Relaxed crystal structures

Mg2ZnSe2S (Cmc21), relaxed in r2SCANh:
{"group": "Cmc2_1", "cell": {"a": 12.327, "b": 7.06, "c": 6.57}, "sites": [["Mg", "8b", 0.1598, 0.1741, 0], ["Zn", "4a", 0, 0.3481, 0.4815], ["Se", "8b", 0.1597, 0.1753, 0.6087], ["S", "4a", 0, 0.3466, 0.1227]]}

Mg15CdZn8Se16S8 (P1), relaxed in r2SCANh:
{"group": "P1", "cell": {"a": 9.654, "b": 12.331, "c": 9.657, "alpha": 89.97, "beta": 94.09, "gamma": 90}, "sites": [["Cd", "1a", 0.3378, 0.6608, 0.6648], ["Mg", "1a", 0.1614, 0.8403, 0.3357], ["Mg", "1a", 0.5886, 0.8408, 0.4127], ["Mg", "1a", 0.9111, 0.6596, 0.586], ["Mg", "1a", 0.0876, 0.1599, 0.9129], ["Mg", "1a", 0.913, 0.34, 0.5874], ["Mg", "1a", 0.3373, 0.3399, 0.6636], ["Mg", "1a", 0.6627, 0.16, 0.8372], ["Mg", "1a", 0.8373, 0.6594, 0.163], ["Mg", "1a", 0.6651, 0.8415, 0.8385], ["Mg", "1a", 0.0874, 0.8412, 0.914], ["Mg", "1a", 0.4136, 0.6596, 0.0901], ["Mg", "1a", 0.5874, 0.1598, 0.4133], ["Mg", "1a", 0.4131, 0.3399, 0.0874], ["Mg", "1a", 0.8375, 0.3391, 0.1632], ["Mg", "1a", 0.1634, 0.1597, 0.3377], ["Zn", "1a", 0.9335, 0.0002, 0.5855], ["Zn", "1a", 0.8354, 0.0008, 0.1837], ["Zn", "1a", 0.6848, 0.499, 0.8361], ["Zn", "1a", 0.586, 0.4988, 0.4329], ["Zn", "1a", 0.4335, 0.0001, 0.0855], ["Zn", "1a", 0.3355, 0.0012, 0.6838], ["Zn", "1a", 0.1823, 0.4992, 0.3339], ["Zn", "1a", 0.0851, 0.4991, 0.9342], ["Se", "1a", 0.5395, 0.6601, 0.8649], ["Se", "1a", 0.3583, 0.8451, 0.5292], ["Se", "1a", 0.7832, 0.8407, 0.6085], ["Se", "1a", 0.1014, 0.6599, 0.786], ["Se", "1a", 0.283, 0.1596, 0.1083], ["Se", "1a", 0.1082, 0.3404, 0.7831], ["Se", "1a", 0.5331, 0.3404, 0.8584], ["Se", "1a", 0.8584, 0.1595, 0.0323], ["Se", "1a", 0.0334, 0.6593, 0.3583], ["Se", "1a", 0.8592, 0.8408, 0.035], ["Se", "1a", 0.2838, 0.8402, 0.1079], ["Se", "1a", 0.6092, 0.6597, 0.2851], ["Se", "1a", 0.7831, 0.1597, 0.6084], ["Se", "1a", 0.6086, 0.3395, 0.2825], ["Se", "1a", 0.0326, 0.3396, 0.3583], ["Se", "1a", 0.3584, 0.1603, 0.5333], ["S", "1a", 0.1122, 0.0002, 0.7651], ["S", "1a", 0.0147, 0.0004, 0.3623], ["S", "1a", 0.8624, 0.499, 0.0164], ["S", "1a", 0.7645, 0.4994, 0.6123], ["S", "1a", 0.6123, 0.0005, 0.2648], ["S", "1a", 0.5151, 0.0001, 0.8623], ["S", "1a", 0.3624, 0.496, 0.5111], ["S", "1a", 0.2653, 0.4997, 0.1115]]}

PbMg15Zn8Se16S8 (P1), relaxed in r2SCANh:
{"group": "P1", "cell": {"a": 9.681, "b": 12.424, "c": 9.691, "alpha": 89.62, "beta": 94.45, "gamma": 90.07}, "sites": [["Pb", "1a", 0.3263, 0.6551, 0.6566], ["Mg", "1a", 0.1586, 0.842, 0.3321], ["Mg", "1a", 0.5903, 0.8437, 0.4102], ["Mg", "1a", 0.9027, 0.6605, 0.5849], ["Mg", "1a", 0.088, 0.1616, 0.9103], ["Mg", "1a", 0.9124, 0.3399, 0.5865], ["Mg", "1a", 0.3373, 0.3345, 0.6632], ["Mg", "1a", 0.6613, 0.1604, 0.8359], ["Mg", "1a", 0.8386, 0.6579, 0.1654], ["Mg", "1a", 0.6686, 0.8434, 0.8419], ["Mg", "1a", 0.0832, 0.8462, 0.92], ["Mg", "1a", 0.4161, 0.6597, 0.0944], ["Mg", "1a", 0.5869, 0.1597, 0.4136], ["Mg", "1a", 0.4125, 0.3394, 0.0865], ["Mg", "1a", 0.8381, 0.334, 0.1604], ["Mg", "1a", 0.1638, 0.1592, 0.3376], ["Zn", "1a", 0.9333, 0.0013, 0.5859], ["Zn", "1a", 0.8346, 0.0034, 0.1851], ["Zn", "1a", 0.686, 0.4981, 0.8379], ["Zn", "1a", 0.5905, 0.4921, 0.4278], ["Zn", "1a", 0.4329, 0.0011, 0.0852], ["Zn", "1a", 0.3355, 0.0035, 0.6851], ["Zn", "1a", 0.181, 0.4927, 0.327], ["Zn", "1a", 0.0804, 0.4988, 0.9359], ["Se", "1a", 0.5486, 0.6615, 0.8746], ["Se", "1a", 0.3597, 0.8582, 0.5199], ["Se", "1a", 0.7814, 0.8433, 0.6091], ["Se", "1a", 0.0743, 0.6649, 0.7995], ["Se", "1a", 0.2823, 0.1595, 0.1078], ["Se", "1a", 0.1084, 0.3432, 0.7823], ["Se", "1a", 0.5327, 0.3404, 0.8583], ["Se", "1a", 0.8597, 0.1579, 0.0286], ["Se", "1a", 0.0388, 0.657, 0.3636], ["Se", "1a", 0.8586, 0.8426, 0.0433], ["Se", "1a", 0.2856, 0.8399, 0.1077], ["Se", "1a", 0.6118, 0.6594, 0.2907], ["Se", "1a", 0.7833, 0.16, 0.6089], ["Se", "1a", 0.6122, 0.3356, 0.2773], ["Se", "1a", 0.0301, 0.3366, 0.3572], ["Se", "1a", 0.3589, 0.1594, 0.5334], ["S", "1a", 0.1126, 0.0014, 0.766], ["S", "1a", 0.0139, 0.0014, 0.3634], ["S", "1a", 0.8608, 0.4963, 0.0213], ["S", "1a", 0.7631, 0.4974, 0.6128], ["S", "1a", 0.6124, 0.0032, 0.2638], ["S", "1a", 0.5155, 0.0001, 0.8632], ["S", "1a", 0.3667, 0.4726, 0.4917], ["S", "1a", 0.2659, 0.5, 0.1072]]}

Mg15Zn8GeSe16S8 (P1), relaxed in r2SCANh:
{"group": "P1", "cell": {"a": 9.645, "b": 12.388, "c": 9.659, "alpha": 89.6, "beta": 94.62, "gamma": 90.13}, "sites": [["Ge", "1a", 0.3268, 0.6572, 0.655], ["Mg", "1a", 0.1633, 0.8404, 0.3395], ["Mg", "1a", 0.5893, 0.84, 0.4114], ["Mg", "1a", 0.9122, 0.6605, 0.5889], ["Mg", "1a", 0.0877, 0.1619, 0.9115], ["Mg", "1a", 0.9126, 0.3402, 0.5858], ["Mg", "1a", 0.3376, 0.3363, 0.6633], ["Mg", "1a", 0.6632, 0.16, 0.8373], ["Mg", "1a", 0.8406, 0.6587, 0.1664], ["Mg", "1a", 0.662, 0.8412, 0.8367], ["Mg", "1a", 0.0837, 0.8457, 0.9202], ["Mg", "1a", 0.411, 0.6601, 0.0871], ["Mg", "1a", 0.5869, 0.1597, 0.4137], ["Mg", "1a", 0.4132, 0.3399, 0.0872], ["Mg", "1a", 0.838, 0.3377, 0.1593], ["Mg", "1a", 0.1624, 0.1593, 0.3371], ["Zn", "1a", 0.9332, 0.0006, 0.5861], ["Zn", "1a", 0.8346, 0.0005, 0.1849], ["Zn", "1a", 0.6816, 0.4994, 0.833], ["Zn", "1a", 0.5907, 0.4957, 0.4277], ["Zn", "1a", 0.4334, 0.001, 0.0872], ["Zn", "1a", 0.3355, 0.0032, 0.6869], ["Zn", "1a", 0.1857, 0.4948, 0.333], ["Zn", "1a", 0.0819, 0.4998, 0.9352], ["Se", "1a", 0.5303, 0.6603, 0.856], ["Se", "1a", 0.3623, 0.8488, 0.5336], ["Se", "1a", 0.7836, 0.8407, 0.6092], ["Se", "1a", 0.0959, 0.6654, 0.7965], ["Se", "1a", 0.2833, 0.1598, 0.1089], ["Se", "1a", 0.1084, 0.3431, 0.783], ["Se", "1a", 0.5338, 0.3397, 0.8591], ["Se", "1a", 0.8604, 0.1584, 0.0323], ["Se", "1a", 0.0395, 0.6572, 0.3635], ["Se", "1a", 0.8548, 0.8408, 0.0378], ["Se", "1a", 0.2845, 0.8408, 0.1117], ["Se", "1a", 0.6095, 0.6595, 0.2829], ["Se", "1a", 0.7839, 0.1597, 0.6095], ["Se", "1a", 0.6126, 0.3371, 0.2795], ["Se", "1a", 0.0318, 0.3384, 0.3572], ["Se", "1a", 0.3584, 0.1591, 0.5335], ["S", "1a", 0.1124, 0.0018, 0.7671], ["S", "1a", 0.0154, -0.0007, 0.3639], ["S", "1a", 0.859, 0.5002, 0.0163], ["S", "1a", 0.7662, 0.4997, 0.6119], ["S", "1a", 0.6128, 0.0012, 0.2668], ["S", "1a", 0.5159, 0.0005, 0.8651], ["S", "1a", 0.3698, 0.4825, 0.5024], ["S", "1a", 0.2654, 0.4992, 0.11]]}

Mg16Zn8PoSe15S8 (P1), relaxed in r2SCANh:
{"group": "P1", "cell": {"a": 9.684, "b": 12.386, "c": 9.678, "alpha": 89.95, "beta": 94.14, "gamma": 90.12}, "sites": [["Mg", "1a", 0.3373, 0.6598, 0.6633], ["Mg", "1a", 0.1788, 0.8417, 0.3549], ["Mg", "1a", 0.6085, 0.8417, 0.4359], ["Mg", "1a", 0.9279, 0.6585, 0.6053], ["Mg", "1a", 0.1115, 0.159, 0.9341], ["Mg", "1a", 0.939, 0.3364, 0.6076], ["Mg", "1a", 0.3612, 0.3392, 0.6835], ["Mg", "1a", 0.6863, 0.1594, 0.8573], ["Mg", "1a", 0.8574, 0.658, 0.1816], ["Mg", "1a", 0.6983, 0.8533, 0.8586], ["Mg", "1a", 0.1121, 0.8394, 0.9325], ["Mg", "1a", 0.4286, 0.66, 0.129], ["Mg", "1a", 0.6108, 0.1594, 0.4329], ["Mg", "1a", 0.4365, 0.3398, 0.1072], ["Mg", "1a", 0.86, 0.3369, 0.1843], ["Mg", "1a", 0.1892, 0.1589, 0.3573], ["Zn", "1a", 0.9585, 0.0014, 0.6053], ["Zn", "1a", 0.8583, 0.0011, 0.205], ["Zn", "1a", 0.7164, 0.4886, 0.8553], ["Zn", "1a", 0.6071, 0.4968, 0.456], ["Zn", "1a", 0.4568, 0, 0.106], ["Zn", "1a", 0.3579, -0.0001, 0.7029], ["Zn", "1a", 0.201, 0.4955, 0.3538], ["Zn", "1a", 0.1094, 0.4987, 0.9529], ["Po", "1a", 0.5521, 0.6598, 0.8762], ["Se", "1a", 0.3755, 0.8431, 0.548], ["Se", "1a", 0.8082, 0.843, 0.6262], ["Se", "1a", 0.1211, 0.6589, 0.8019], ["Se", "1a", 0.3074, 0.1593, 0.1284], ["Se", "1a", 0.133, 0.339, 0.804], ["Se", "1a", 0.5565, 0.3361, 0.8786], ["Se", "1a", 0.8817, 0.1584, 0.0522], ["Se", "1a", 0.0548, 0.6579, 0.3788], ["Se", "1a", 0.8866, 0.8411, 0.0582], ["Se", "1a", 0.3039, 0.8421, 0.1306], ["Se", "1a", 0.6336, 0.6594, 0.3124], ["Se", "1a", 0.8061, 0.1585, 0.6287], ["Se", "1a", 0.6307, 0.3395, 0.303], ["Se", "1a", 0.0551, 0.3359, 0.3784], ["Se", "1a", 0.3825, 0.1595, 0.5536], ["S", "1a", 0.1358, -0.0001, 0.7858], ["S", "1a", 0.0374, 0.0025, 0.3825], ["S", "1a", 0.8889, 0.496, 0.0385], ["S", "1a", 0.7902, 0.4937, 0.63], ["S", "1a", 0.6351, -0.0003, 0.2853], ["S", "1a", 0.5369, 0.0023, 0.8824], ["S", "1a", 0.3812, 0.4964, 0.5308], ["S", "1a", 0.2856, 0.4973, 0.1338]]}

Mg15Zn9Se16S8 (P1), no spin, relaxed in r2SCANh:
{"group": "P1", "cell": {"a": 9.628, "b": 12.284, "c": 9.626, "alpha": 90.04, "beta": 94.02, "gamma": 89.99}, "sites": [["Zn", "1a", 0.3378, 0.6608, 0.6648], ["Mg", "1a", 0.1616, 0.8403, 0.339], ["Mg", "1a", 0.5839, 0.8395, 0.4135], ["Mg", "1a", 0.9139, 0.6608, 0.5869], ["Mg", "1a", 0.0849, 0.1608, 0.913], ["Mg", "1a", 0.9106, 0.3416, 0.5863], ["Mg", "1a", 0.335, 0.3432, 0.6622], ["Mg", "1a", 0.661, 0.161, 0.837], ["Mg", "1a", 0.8347, 0.6615, 0.1609], ["Mg", "1a", 0.6592, 0.8408, 0.8348], ["Mg", "1a", 0.0868, 0.8403, 0.9109], ["Mg", "1a", 0.4089, 0.6611, 0.0843], ["Mg", "1a", 0.5849, 0.161, 0.4122], ["Mg", "1a", 0.411, 0.3418, 0.0871], ["Mg", "1a", 0.8351, 0.3432, 0.1626], ["Mg", "1a", 0.1607, 0.1611, 0.3369], ["Zn", "1a", 0.931, 0.0009, 0.5845], ["Zn", "1a", 0.8332, 0.0001, 0.1825], ["Zn", "1a", 0.6798, 0.5018, 0.8332], ["Zn", "1a", 0.5818, 0.5039, 0.4339], ["Zn", "1a", 0.4314, 0.001, 0.0853], ["Zn", "1a", 0.333, -0.0008, 0.683], ["Zn", "1a", 0.1819, 0.5036, 0.337], ["Zn", "1a", 0.0849, 0.5019, 0.931], ["Se", "1a", 0.5262, 0.6607, 0.8526], ["Se", "1a", 0.3553, 0.8351, 0.5375], ["Se", "1a", 0.7815, 0.8406, 0.6071], ["Se", "1a", 0.1146, 0.6604, 0.7782], ["Se", "1a", 0.2813, 0.1611, 0.1078], ["Se", "1a", 0.1058, 0.341, 0.7822], ["Se", "1a", 0.5309, 0.3416, 0.8575], ["Se", "1a", 0.8555, 0.1613, 0.0338], ["Se", "1a", 0.029, 0.6614, 0.3559], ["Se", "1a", 0.8558, 0.8411, 0.0296], ["Se", "1a", 0.2802, 0.8418, 0.1086], ["Se", "1a", 0.6048, 0.661, 0.2795], ["Se", "1a", 0.7808, 0.1609, 0.6075], ["Se", "1a", 0.6054, 0.3428, 0.2841], ["Se", "1a", 0.032, 0.3425, 0.3577], ["Se", "1a", 0.3558, 0.1603, 0.5331], ["S", "1a", 0.1095, 0.001, 0.7643], ["S", "1a", 0.0133, 0.0006, 0.3612], ["S", "1a", 0.8601, 0.5024, 0.0117], ["S", "1a", 0.7633, 0.5022, 0.6108], ["S", "1a", 0.6096, 0, 0.2654], ["S", "1a", 0.5127, 0.0011, 0.8616], ["S", "1a", 0.3591, 0.5076, 0.5193], ["S", "1a", 0.2623, 0.5013, 0.1123]]}

Mg16Zn8TeSe15S8 (P1), relaxed in r2SCANh:
{"group": "P1", "cell": {"a": 9.673, "b": 12.369, "c": 9.669, "alpha": 89.98, "beta": 94.11, "gamma": 90.1}, "sites": [["Mg", "1a", 0.3373, 0.6598, 0.6633], ["Mg", "1a", 0.1741, 0.8412, 0.35], ["Mg", "1a", 0.6025, 0.8413, 0.4293], ["Mg", "1a", 0.9236, 0.6587, 0.6002], ["Mg", "1a", 0.1047, 0.1592, 0.9281], ["Mg", "1a", 0.9316, 0.3374, 0.6019], ["Mg", "1a", 0.3545, 0.3394, 0.6777], ["Mg", "1a", 0.6797, 0.1593, 0.8517], ["Mg", "1a", 0.8517, 0.6583, 0.1762], ["Mg", "1a", 0.6885, 0.85, 0.8525], ["Mg", "1a", 0.105, 0.8396, 0.9269], ["Mg", "1a", 0.4237, 0.6599, 0.1179], ["Mg", "1a", 0.6041, 0.1594, 0.4272], ["Mg", "1a", 0.4298, 0.3398, 0.1015], ["Mg", "1a", 0.8536, 0.3377, 0.1782], ["Mg", "1a", 0.1817, 0.159, 0.3516], ["Zn", "1a", 0.9513, 0.0009, 0.5997], ["Zn", "1a", 0.8518, 0.0007, 0.1988], ["Zn", "1a", 0.7067, 0.4918, 0.8496], ["Zn", "1a", 0.6009, 0.4976, 0.4497], ["Zn", "1a", 0.45, -0.0001, 0.1002], ["Zn", "1a", 0.3515, -0.0002, 0.6972], ["Zn", "1a", 0.1957, 0.4967, 0.3487], ["Zn", "1a", 0.1026, 0.499, 0.9473], ["Te", "1a", 0.5474, 0.6594, 0.8715], ["Se", "1a", 0.3705, 0.8423, 0.5436], ["Se", "1a", 0.8011, 0.8421, 0.621], ["Se", "1a", 0.1173, 0.659, 0.7966], ["Se", "1a", 0.3005, 0.1593, 0.1227], ["Se", "1a", 0.126, 0.3393, 0.7981], ["Se", "1a", 0.5499, 0.337, 0.8728], ["Se", "1a", 0.8751, 0.1587, 0.0468], ["Se", "1a", 0.0485, 0.6583, 0.3728], ["Se", "1a", 0.8786, 0.8408, 0.0512], ["Se", "1a", 0.2978, 0.8416, 0.1243], ["Se", "1a", 0.6264, 0.6594, 0.3043], ["Se", "1a", 0.7996, 0.1587, 0.6229], ["Se", "1a", 0.6243, 0.3396, 0.2974], ["Se", "1a", 0.0488, 0.337, 0.3727], ["Se", "1a", 0.3756, 0.1594, 0.5478], ["S", "1a", 0.129, -0.0001, 0.7799], ["S", "1a", 0.031, 0.0017, 0.3767], ["S", "1a", 0.8813, 0.4969, 0.0318], ["S", "1a", 0.7832, 0.4952, 0.625], ["S", "1a", 0.6285, -0.0003, 0.2795], ["S", "1a", 0.5305, 0.0017, 0.8766], ["S", "1a", 0.3757, 0.4973, 0.5263], ["S", "1a", 0.2797, 0.4978, 0.1278]]}

Mg15Zn8SnSe16S8 (P1), relaxed in r2SCANh:
{"group": "P1", "cell": {"a": 9.678, "b": 12.402, "c": 9.688, "alpha": 89.34, "beta": 94.62, "gamma": 90.18}, "sites": [["Sn", "1a", 0.3219, 0.6489, 0.6566], ["Mg", "1a", 0.1603, 0.84, 0.3373], ["Mg", "1a", 0.5882, 0.8412, 0.4117], ["Mg", "1a", 0.9051, 0.6609, 0.5864], ["Mg", "1a", 0.0881, 0.1629, 0.91], ["Mg", "1a", 0.9126, 0.3402, 0.5854], ["Mg", "1a", 0.3379, 0.3328, 0.661], ["Mg", "1a", 0.662, 0.1601, 0.8364], ["Mg", "1a", 0.8402, 0.6574, 0.1659], ["Mg", "1a", 0.6667, 0.8428, 0.8406], ["Mg", "1a", 0.0829, 0.8485, 0.9239], ["Mg", "1a", 0.4146, 0.6601, 0.0919], ["Mg", "1a", 0.5874, 0.1596, 0.4137], ["Mg", "1a", 0.4131, 0.3398, 0.0861], ["Mg", "1a", 0.8394, 0.3342, 0.1581], ["Mg", "1a", 0.1636, 0.1584, 0.3371], ["Zn", "1a", 0.9332, 0.001, 0.5865], ["Zn", "1a", 0.8341, 0.002, 0.1866], ["Zn", "1a", 0.6836, 0.4986, 0.8353], ["Zn", "1a", 0.5929, 0.4918, 0.4251], ["Zn", "1a", 0.4333, 0.0013, 0.0869], ["Zn", "1a", 0.3354, 0.0014, 0.6875], ["Zn", "1a", 0.1832, 0.4914, 0.3266], ["Zn", "1a", 0.0802, 0.5004, 0.934], ["Se", "1a", 0.5412, 0.6614, 0.8674], ["Se", "1a", 0.3598, 0.8498, 0.5302], ["Se", "1a", 0.7812, 0.8427, 0.6093], ["Se", "1a", 0.0778, 0.669, 0.8011], ["Se", "1a", 0.2826, 0.1597, 0.108], ["Se", "1a", 0.1093, 0.3447, 0.7809], ["Se", "1a", 0.5325, 0.3397, 0.8575], ["Se", "1a", 0.8607, 0.1571, 0.0292], ["Se", "1a", 0.0395, 0.655, 0.3645], ["Se", "1a", 0.8564, 0.8423, 0.043], ["Se", "1a", 0.2855, 0.8403, 0.1121], ["Se", "1a", 0.6118, 0.6594, 0.2874], ["Se", "1a", 0.7838, 0.1599, 0.6095], ["Se", "1a", 0.6146, 0.3349, 0.2755], ["Se", "1a", 0.0304, 0.3359, 0.3564], ["Se", "1a", 0.3592, 0.1562, 0.533], ["S", "1a", 0.1125, 0.0023, 0.767], ["S", "1a", 0.0149, -0.0004, 0.3646], ["S", "1a", 0.8599, 0.4976, 0.0184], ["S", "1a", 0.7642, 0.4979, 0.6121], ["S", "1a", 0.6122, 0.0021, 0.2663], ["S", "1a", 0.5157, -0.0001, 0.8651], ["S", "1a", 0.3705, 0.4694, 0.488], ["S", "1a", 0.2654, 0.4997, 0.106]]}

Mg15HgZn8Se16S8 (P1), relaxed in r2SCANh:
{"group": "P1", "cell": {"a": 9.658, "b": 12.33, "c": 9.662, "alpha": 89.97, "beta": 94.04, "gamma": 90}, "sites": [["Hg", "1a", 0.339, 0.6616, 0.6665], ["Mg", "1a", 0.1607, 0.8401, 0.3353], ["Mg", "1a", 0.589, 0.8407, 0.4128], ["Mg", "1a", 0.911, 0.6595, 0.5851], ["Mg", "1a", 0.0876, 0.16, 0.913], ["Mg", "1a", 0.913, 0.34, 0.5873], ["Mg", "1a", 0.3372, 0.3406, 0.6639], ["Mg", "1a", 0.6627, 0.1602, 0.8371], ["Mg", "1a", 0.837, 0.6595, 0.1624], ["Mg", "1a", 0.6658, 0.8421, 0.8385], ["Mg", "1a", 0.0879, 0.8415, 0.914], ["Mg", "1a", 0.4134, 0.6596, 0.0907], ["Mg", "1a", 0.5873, 0.1598, 0.4134], ["Mg", "1a", 0.4133, 0.3399, 0.0875], ["Mg", "1a", 0.8375, 0.339, 0.1633], ["Mg", "1a", 0.1636, 0.1598, 0.3378], ["Zn", "1a", 0.9336, 0.0004, 0.5854], ["Zn", "1a", 0.8354, 0.0011, 0.1838], ["Zn", "1a", 0.6854, 0.4985, 0.836], ["Zn", "1a", 0.586, 0.4989, 0.4329], ["Zn", "1a", 0.4336, 0.0002, 0.0856], ["Zn", "1a", 0.3355, 0.0017, 0.6841], ["Zn", "1a", 0.182, 0.4994, 0.3336], ["Zn", "1a", 0.0852, 0.4987, 0.9343], ["Se", "1a", 0.542, 0.6603, 0.8672], ["Se", "1a", 0.3581, 0.8464, 0.5282], ["Se", "1a", 0.7833, 0.8408, 0.6084], ["Se", "1a", 0.0997, 0.6599, 0.7864], ["Se", "1a", 0.283, 0.1596, 0.1083], ["Se", "1a", 0.108, 0.3403, 0.7829], ["Se", "1a", 0.533, 0.3405, 0.8583], ["Se", "1a", 0.8583, 0.1596, 0.0322], ["Se", "1a", 0.0328, 0.6592, 0.3574], ["Se", "1a", 0.8595, 0.8412, 0.035], ["Se", "1a", 0.2838, 0.8402, 0.1078], ["Se", "1a", 0.6092, 0.6597, 0.2851], ["Se", "1a", 0.783, 0.1597, 0.6084], ["Se", "1a", 0.6086, 0.3395, 0.2825], ["Se", "1a", 0.0326, 0.3396, 0.3581], ["Se", "1a", 0.3584, 0.1607, 0.5335], ["S", "1a", 0.1121, 0.0004, 0.765], ["S", "1a", 0.0147, 0.0006, 0.3621], ["S", "1a", 0.8626, 0.4987, 0.0164], ["S", "1a", 0.7644, 0.4993, 0.612], ["S", "1a", 0.6122, 0.0006, 0.2648], ["S", "1a", 0.5151, 0.0002, 0.8623], ["S", "1a", 0.3622, 0.4957, 0.51], ["S", "1a", 0.2653, 0.4996, 0.1112]]}

Mg16Zn7BeSe16S8 (Pm), relaxed in r2SCANh:
{"group": "Pm", "cell": {"a": 9.585, "b": 12.296, "c": 9.602, "beta": 94.18}, "sites": [["Mg", "2c", 0, 0.1604, 0], ["Mg", "2c", 0.0755, 0.1624, 0.4246], ["Mg", "2c", 0.255, 0.3426, 0.7538], ["Mg", "2c", 0.3277, 0.3433, 0.172], ["Mg", "2c", 0.4993, 0.1602, 0.4994], ["Mg", "2c", 0.5756, 0.1626, 0.9245], ["Mg", "2c", 0.7462, 0.3418, 0.2449], ["Mg", "2c", 0.8232, 0.3419, 0.6768], ["Zn", "1a", 0.2284, 0, 0.7509], ["Zn", "1a", 0.3274, 0, 0.1533], ["Zn", "1a", 0.7293, 0, 0.2512], ["Zn", "1a", 0.8273, 0, 0.6528], ["Zn", "1b", 0.0776, 0.5, 0.4059], ["Zn", "1b", 0.4824, 0.5, 0.5072], ["Zn", "1b", 0.972, 0.5, 0.0009], ["Be", "1b", 0.578, 0.5, 0.9021], ["Se", "2c", 0.0558, 0.3419, 0.5588], ["Se", "2c", 0.127, 0.3422, 0.9789], ["Se", "2c", 0.3048, 0.1616, 0.301], ["Se", "2c", 0.3789, 0.1599, 0.7288], ["Se", "2c", 0.5545, 0.3508, 0.0424], ["Se", "2c", 0.6301, 0.34, 0.4769], ["Se", "2c", 0.8046, 0.1598, 0.8032], ["Se", "2c", 0.8777, 0.1612, 0.2286], ["S", "1a", 0.0508, 0, 0.5691], ["S", "1a", 0.1467, 0, 0.9745], ["S", "1a", 0.5508, 0, 0.07], ["S", "1a", 0.6464, 0, 0.4743], ["S", "1b", 0.3025, 0.5, 0.326], ["S", "1b", 0.4125, 0.5, 0.7375], ["S", "1b", 0.7832, 0.5, 0.8275], ["S", "1b", 0.8974, 0.5, 0.2269]]}
